Hf3Ti2NbCoSb2 (Amm2)

Hf3Ti2NbCoSb2 was built from Hf3Zr3CoSb2 (P-62m; itself a constructed crystal) by replacing Zr by Ti, then replacing 33.3% of the Ti by Nb in an ordered pattern.

Method
The geometry is from r2SCAN (our DFT code, 500 eV cutoff) under symmetry constraints. Values from the hybrid HSE06 (our DFT code) and PBEsol (our DFT code) follow a separate relaxation.

Computing times, on virtual CPUs of a shared AMD EPYC server
Method | k-points | One run
r2SCAN (our DFT code) | 5×5×9 | 2.3 min on 1 CPU
r2SCAN (VASP) | 5×5×9 | not given
PBEsol (our DFT code) | 5×5×9 | 1.9 min on 1 CPU
r2SCAN+rVV10 (our DFT code) | 5×5×9 | 1.7 min on 1 CPU
OFR2 (VASP) | 5×5×9 | not given
HSE06 (our DFT code) | 5×5×9 | 83 s on 8 CPUs
HSE12s (our DFT code) | 5×5×9 | 2.1 min on 8 CPUs
PBEsol+DMFT (w2dynamics) | 10×6×6 | not given
One run is the wall time to compute the 9-atom cell from scratch, at fixed geometry with those k-points, plus any analysis of its bands, orbitals and charges, which differs between methods. DMFT's k-points and times are for primitive cells, which can have fewer atoms, and one run covers its bands and all the iterations of its loop.

The properties listed below are for a state with no moment on Co. HSE06 tends to make a metal's bands too wide and its moments too large, so a GGA is often nearer to measurement. The density of states is a broadened average over interpolated bands, and can be 20% or more from the value at the Fermi level itself.

Properties
Property | Method and value
Formation energy (eV/atom) | r2SCAN gives −0.416, HSE06 gives −0.388, PBEsol gives −0.434
Volume per atom (Å³) | r2SCAN gives 19.04, HSE06 gives 18.89, PBEsol gives 18.60
Bulk modulus (GPa) | r2SCAN gives 139, PBEsol gives 141
Density of states within 0.4 eV of E_F (states/eV per atom) | r2SCAN gives 0.67, HSE06 gives 0.47, PBEsol gives 0.75
Shear modulus (GPa) | r2SCAN gives 76, PBEsol gives 74
Debye temperature from elasticity (K) | r2SCAN gives 343, PBEsol gives 338

It has no band gap in r2SCAN. It has none in HSE06 or HSE12s either. Dynamical mean-field theory (PBEsol+DMFT in w2dynamics; U = 7.3 eV and J = 0.88 eV on Co d; U = 3 eV and J = 0.48 eV on Nb d; U = 3.7 eV and J = 0.57 eV on Ti d; a static U of 2 eV on Sb p) describes the paramagnet at 600 K. Such results depend on U and J, and some true Mott insulators stay metals. The paramagnet is a Fermi liquid. It has a mass enhancement of 1.2 and no large unscreened d moment.

Stability
At 0 K, PBEsol finds no imaginary vibration at the zone centre. Its r2SCAN energy of mixing from Hf3Ti3CoSb2 and Hf3Nb3CoSb2 in the P-62m structure is −4 meV/atom.

Structure
The crystal is orthorhombic (Amm2). Its primitive cell in POSCAR format:
Hf3Ti2NbCoSb2
1.0
7.5785 0.0001 0
-3.7891 6.563 0
0 0 3.4446
Co Nb Ti Sb Hf
1 1 2 2 3
Direct
0 0.9978 0.5
0 0.402 0.5
0.4004 0.0001 0.5
0.5996 0.5996 0.5
0.6638 0.3331 0
0.3362 0.6693 0
0 0.7554 0
0.7585 0.0006 0
0.2415 0.2421 0